Relaxed surfaces of BaHgSe2 (Pnma)

Miller indices refer to the conventional cell with roughly a = 7.8 Å, b = 4.3 Å, c = 14.6 Å. A slab's termination, or an adsorbate's site, needn't be the most stable one. Unless it was free, the lattice is the bulk crystal's, which may come from another functional.

A (001) slab (4 Ba, 4 Hg and 8 Se atoms), relaxed in r2SCAN+rVV10:
16
Lattice="4.3208 0 0 0 7.7138 0 0 0 29.6307" pbc="T T F"
Se 1.08 5.338 7.892
Hg 3.241 6.278 8.969
Ba 1.08 2.749 9.818
Se 3.241 0.541 10.73
Se 3.241 4.386 11.524
Ba 1.08 6.605 12.573
Hg 3.241 2.658 13.4
Se 1.08 1.617 14.491
Se 3.241 6.097 15.139
Hg 1.08 5.056 16.231
Ba 3.241 1.109 17.057
Se 1.08 3.328 18.107
Se 1.08 7.173 18.901
Ba 3.241 4.965 19.813
Hg 1.08 1.436 20.661
Se 3.241 2.376 21.739

A (012) slab (12 Ba, 12 Hg and 24 Se atoms), relaxed in r2SCAN+rVV10 with the first 20 atoms held:
48
Lattice="7.7138 0 0 0 16.9664 0 0 0 26.7463" pbc="T T F"
Se 2.121 10.903 11.318
Se 3.271 6.816 11.41
Se 7.128 7.169 11.618
Se 5.978 3.082 11.71
Hg 6.67 12.511 12.27
Ba 6.527 16.776 12.284
Ba 1.186 4.592 12.603
Hg 1.044 8.857 12.617
Se 1.736 1.319 13.177
Se 0.585 14.199 13.269
Se 4.442 14.552 13.478
Se 5.593 10.465 13.569
Hg 4.901 2.928 14.129
Ba 5.043 7.193 14.143
Ba 2.67 11.974 14.463
Hg 2.813 16.239 14.476
Se 2.121 8.702 15.036
Se 3.271 4.615 15.128
Se 7.128 4.968 15.337
Se 5.978 0.882 15.428
Se 5.863 5.091 7.849
Se 7.064 9.162 7.762
Ba 6.597 2.147 8.734
Ba 0.87 6.454 8.812
Se 0.66 16.346 9.289
Hg 0.711 10.305 9.38
Hg 6.753 14.53 9.352
Se 1.73 3.48 9.518
Se 4.544 16.761 9.747
Se 5.418 12.528 9.876
Hg 4.799 5.213 10.125
Ba 5.049 9.303 10.424
Hg 2.904 1.522 10.662
Ba 2.737 14.353 10.739
Ba 6.593 14.398 16.008
Hg 6.761 10.262 16.084
Ba 1.192 2.482 16.322
Hg 0.942 6.571 16.621
Se 1.562 16.223 16.87
Se 0.687 11.99 16.999
Se 5.587 8.304 17.229
Hg 4.567 1.48 17.367
Hg 2.896 14.221 17.394
Se 4.517 12.405 17.458
Ba 4.727 5.33 17.935
Ba 2.74 9.638 18.012
Se 2.006 6.693 18.897
Se 3.207 2.623 18.985

A (212) slab (16 Ba, 16 Hg and 32 Se atoms), relaxed in r2SCAN+rVV10 with the first 24 atoms held:
64
Lattice="11.5836 0 0 -5.1367 15.6938 0 0 0 27.3075" pbc="T T F"
Se 8.475 6.648 11.315
Hg 3.768 3.997 11.577
Ba 5.474 7.906 11.685
Se 7.452 10.632 11.654
Ba 2.283 12.008 12.945
Se 0.305 9.282 12.977
Hg 9.126 0.224 13.054
Hg -2.024 8.027 13.165
Se 2.873 2.152 13.259
Ba 8.043 4.039 13.254
Se -0.718 13.266 13.316
Se 5.074 13.647 13.466
Se -0.541 5.212 13.841
Se 6.797 1.013 14.048
Se 5.251 5.593 13.992
Hg 6.557 10.832 14.142
Ba -3.509 14.82 14.054
Hg 0.545 2.942 14.253
Se 4.229 9.577 14.33
Ba 2.251 6.851 14.362
Ba -0.941 10.953 15.622
Se 8.665 8.227 15.654
Hg 0.766 14.862 15.731
Se -3.941 12.211 15.993
Ba 2.925 6.14 8.186
Se 6 7.333 8.281
Se 0.094 7.488 8.57
Se -1.004 11.594 8.909
Se 2.111 3.232 9.114
Ba -2.668 8.877 9.174
Hg 6.343 5.162 9.373
Hg 1.318 12.373 9.534
Se 3.369 10.376 10.175
Hg 1.151 8.965 10.427
Ba 5.486 13.075 10.394
Se 2.505 14.398 10.426
Hg 0.891 1.402 10.523
Se 6.181 3.108 10.691
Ba -0.184 4.963 10.687
Se -3.358 14.699 10.695
Ba 4.833 0.145 11.284
Se 2.734 6.369 11.274
Hg -1.81 12.057 11.342
Se 10.05 2.045 11.395
Se 11.204 1.121 15.912
Ba 4.837 3.021 16.023
Hg 6.343 6.802 15.965
Se 1.799 12.49 16.033
Se 3.49 0.057 16.617
Se 7.892 4.16 16.612
Ba 4.718 13.896 16.62
Hg 8.779 1.763 16.785
Se 2.028 4.461 16.881
Ba -0.952 5.784 16.914
Hg 3.382 9.894 16.881
Se 1.165 8.483 17.132
Hg 3.216 6.486 17.774
Hg -1.809 13.697 17.934
Ba 7.201 9.982 18.134
Se 2.422 15.627 18.194
Se 5.538 7.265 18.399
Se 4.44 11.371 18.738
Se -1.466 11.526 19.026
Ba 1.608 12.719 19.121

A (112) slab (16 Ba, 16 Hg and 32 Se atoms), relaxed in r2SCAN+rVV10 with the first 28 atoms held:
64
Lattice="8.8415 0 0 4.2232 16.4324 0 0 0 28.6775" pbc="T T F"
Ba 4.772 16.095 12.005
Hg 3.84 11.931 12.054
Se 10.738 14.537 12.175
Ba 8.137 12.545 12.293
Hg 5.093 0.213 12.367
Se 6.602 9.561 12.571
Se 10.686 10.331 12.757
Hg 7.971 3.247 12.961
Ba 9.151 7.347 13.035
Se 6.549 5.354 13.153
Ba 3.675 3.796 13.323
Hg 4.606 7.961 13.274
Se 5.262 13.308 13.662
Se 3.098 0.566 14.078
Se 7.855 1.164 14.599
Se 9.914 4.854 15.016
Hg 10.57 10.201 15.404
Ba 11.502 14.366 15.354
Se 8.627 12.808 15.524
Ba 6.025 10.815 15.642
Hg 7.205 14.915 15.717
Se 4.49 7.831 15.921
Se 8.575 8.601 16.106
Hg 5.86 1.517 16.31
Ba 7.04 5.617 16.385
Se 4.438 3.625 16.503
Hg 2.495 6.231 16.623
Ba 1.563 2.067 16.673
Se 3.481 4.418 7.755
Se 5.071 8.36 8.223
Se 12.752 16.243 8.541
Ba 2.413 1.652 8.749
Hg 1.655 5.492 9.005
Ba 10.304 14.11 9.021
Se 8.494 11.369 9.203
Hg 6.323 12.984 9.263
Se 3.935 12.099 9.414
Hg 7.071 1.434 9.615
Ba 2.37 9.178 9.671
Ba 5.722 5.728 9.819
Se 8.717 7.044 9.757
Hg 6.524 9.508 9.889
Se 7.416 15.199 10.075
Se 5.059 2.349 10.707
Se 0.987 2.856 11.195
Se 3.174 6.608 11.666
Se 3.16 11.554 17.011
Se 5.348 15.306 17.483
Se 10.117 15.813 17.97
Se 7.76 2.963 18.602
Hg 8.653 8.654 18.789
Se 6.459 11.118 18.921
Ba 9.454 12.434 18.859
Ba 3.965 8.984 19.006
Hg 3.882 0.296 19.063
Se 2.399 6.063 19.264
Hg 8.853 5.178 19.414
Se 6.682 6.793 19.474
Ba 4.872 4.052 19.656
Hg 4.68 12.67 19.673
Ba 8.54 0.077 19.928
Se 2.424 1.919 20.136
Se 10.106 9.802 20.455
Se 11.695 13.744 20.922
